Relaxed structures: GaN/In0.125Al0.6875Ga0.1875N on GaN(0001)

Each layer is strained to the substrate's lattice, and an alloy is one quasirandom cell.

A superlattice of the two layers (Al17Ga29In2N48), relaxed in r2SCAN:
96
Lattice="6.364 0 0 -3.182 5.5114 0 0 0 30.8902" pbc="T T T"
N -0.001 1.838 0.608
N 3.188 1.838 0.627
N 1.594 4.598 0.63
N -1.588 4.595 0.672
Ga 1.591 0.929 1.28
Ga 4.779 0.923 1.282
Ga 0.008 3.67 1.282
Ga 3.18 3.673 1.285
N 1.592 0.924 3.243
N 4.776 0.921 3.244
N 0.005 3.673 3.244
N 3.182 3.675 3.246
Ga 0.002 1.839 3.889
Ga 3.184 1.839 3.886
Ga -1.589 4.595 3.878
Ga 1.593 4.595 3.886
N 0.002 1.838 5.85
N 3.184 1.838 5.847
N -1.589 4.594 5.843
N 1.593 4.594 5.847
Ga 1.593 0.919 6.487
Ga 4.774 0.92 6.488
Ga 0.001 3.677 6.487
Ga 3.184 3.676 6.486
N 1.592 0.919 8.449
N 0.001 3.676 8.449
N 3.183 3.675 8.449
N 4.773 0.919 8.45
Ga 0.001 1.838 9.088
Ga 3.183 1.838 9.091
Ga -1.59 4.593 9.091
Ga 1.592 4.593 9.091
N 0 1.837 11.049
N 3.182 1.838 11.053
N -1.591 4.592 11.053
N 1.591 4.592 11.053
Ga 1.59 0.919 11.69
Ga 4.774 0.919 11.69
Ga 0 3.673 11.691
Ga 3.182 3.674 11.696
N 4.774 0.919 13.649
N 1.587 0.918 13.652
N -0.002 3.67 13.652
N 3.181 3.673 13.662
Ga -0.002 1.835 14.302
Ga 3.181 1.831 14.293
Ga -1.589 4.594 14.297
Ga 1.586 4.595 14.293
N -0.003 1.834 16.277
N 3.181 1.791 16.254
N -1.556 4.612 16.264
N 1.551 4.614 16.254
Al 1.587 0.92 16.848
Al 4.772 0.918 16.847
Al 0 3.669 16.846
Ga 3.178 3.671 16.84
N 4.772 0.917 18.748
N 1.588 0.957 18.747
N 0.033 3.65 18.742
N 3.145 3.652 18.785
Al -0.008 1.833 19.348
Al 3.186 1.831 19.344
Al 1.587 4.596 19.34
Ga -1.592 4.589 19.363
N 3.19 1.838 21.234
N 1.593 4.596 21.227
N -0.012 1.832 21.254
N -1.6 4.584 21.321
Al 1.602 0.932 21.812
Al 4.756 0.904 21.837
Al 0.02 3.678 21.827
Al 3.153 3.661 21.848
N 4.685 0.824 23.741
N 1.685 0.98 23.663
N 0.131 3.743 23.688
N 3.051 3.642 23.758
Ga 3.18 1.83 24.439
Al 1.579 4.591 24.43
In -0.004 1.837 24.495
In -1.589 4.593 24.482
N 3.18 1.792 26.449
N 1.548 4.616 26.389
N 0 1.837 26.642
N -1.554 4.616 26.627
Al 1.604 0.931 27.142
Al 4.759 0.905 27.096
Al 0.021 3.684 27.131
Ga 3.155 3.667 27.088
N 4.764 0.91 29.01
N 1.605 0.968 29.026
N 0.053 3.664 29.019
N 3.138 3.652 29.047
Al 0 1.839 29.593
Al 3.188 1.834 29.625
Ga -1.584 4.596 29.609
Al 1.591 4.6 29.63
